Relaxed structures from a DFT study of the aqueous cleavage of the Si-Si bond of SiH2(OH)-SiH2SiH3 (a cluster model of silicon) by HF2⁻; 3 further explicit waters

They can include metastable forms and fragments. Learned potentials proposed many of the starting structures.

The reactants' complex (2 F, 15 H, 4 O and 3 Si atoms, charge -1, singlet), relaxed in B3LYP-D4 in a continuum of water:
24
pbc="F F F"
O 0.223 0.04 -1.053
Si -1.052 -0.728 -1.793
Si -2.888 -0.916 -0.335
Si -2.339 -2.175 1.569
F 3.312 0.914 1.575
F 2.773 2.757 0.332
O 0.025 2.554 0.312
O 1.531 -0.992 0.992
O 2.381 1.538 -2.113
H 0.687 -0.392 -0.272
H -0.648 -2.081 -2.266
H -1.391 0.103 -2.975
H -3.34 0.441 0.083
H -4.016 -1.579 -1.048
H -3.507 -2.315 2.479
H -1.236 -1.519 2.321
H -1.888 -3.534 1.168
H 3.065 1.814 0.983
H -0.027 1.712 -0.183
H 0.99 2.721 0.363
H 0.947 -1.078 1.761
H 2.195 -0.305 1.247
H 2.587 2.032 -1.291
H 1.615 0.986 -1.854

The products' complex (2 F, 15 H, 4 O and 3 Si atoms, charge -1, singlet), relaxed in B3LYP-D4 in a continuum of water:
24
pbc="F F F"
O -0.387 -1.797 -0.865
Si -0.73 -2.501 0.639
Si 1.577 1.331 0.889
Si 2.837 -0.096 -0.482
F 0.635 -3.586 0.479
F -2.107 -1.413 0.786
O -1.883 2.663 -0.526
O -0.802 0.637 -2.002
O -2.807 1.103 1.613
H 0.36 -2.217 -1.317
H -1.658 -3.661 0.688
H -0.135 -1.912 1.864
H 1.378 2.642 0.216
H 2.308 1.569 2.162
H 2.241 -0.202 -1.839
H 4.219 0.438 -0.623
H 2.923 -1.457 0.109
H -0.664 -0.231 -1.546
H -1.443 1.95 -1.055
H -1.16 3.241 -0.237
H 0.059 0.853 -2.389
H 0.253 0.751 1.207
H -2.488 1.688 0.89
H -2.526 0.207 1.338

An intermediate (2 F, 15 H, 4 O and 3 Si atoms, charge -1, singlet), relaxed in B3LYP-D4 in a continuum of water:
24
pbc="F F F"
O -1.317 -0.762 -0.008
Si -1.464 0.451 -1.445
Si 0.454 1.647 -0.768
Si 2.265 1.042 -2.134
F -1.594 1.523 -2.857
F -2.723 -2.674 -0.111
O 1.047 -0.715 3.044
O 1.104 -1.854 0.552
O -1.452 0.328 2.542
H -1.435 -0.345 0.88
H -1.33 -0.728 -2.341
H -2.817 0.867 -0.979
H 0.864 1.423 0.647
H 0.272 3.12 -0.934
H 2.518 -0.423 -2.071
H 3.531 1.731 -1.755
H 1.98 1.385 -3.555
H -2.101 -1.813 -0.06
H 1.155 -1.156 2.163
H 1.75 -0.049 3.079
H 0.213 -1.51 0.274
H 1.015 -2.819 0.556
H -1.399 1.295 2.49
H -0.54 0.036 2.792

An intermediate (2 F, 15 H, 4 O and 3 Si atoms, charge -1, singlet), relaxed in B3LYP-D4 in a continuum of water:
24
pbc="F F F"
O 1.134 1.538 -0.058
Si 0.533 2.502 1.109
Si -1.973 -1.304 -0.111
Si -1.514 -0.731 2.134
F 0.865 4.054 0.738
F 1.018 -0.958 -3.41
O -0.285 1.117 -2.218
O 0.899 -2.258 -1.429
O 2.417 -0.887 0.332
H 2.232 -1.178 1.239
H 1.249 2.227 2.364
H -0.937 2.435 1.2
H -2.345 0.105 -0.582
H -3.395 -1.802 0.105
H -2.441 0.178 2.886
H -0.173 -0.078 2.281
H -1.416 -1.953 2.997
H -0.034 -2.104 -1.068
H -1.071 0.676 -1.842
H 0.171 0.413 -2.733
H 0.976 -1.564 -2.523
H 0.606 1.387 -0.908
H 1.492 -1.812 -0.762
H 1.99 -0.002 0.259
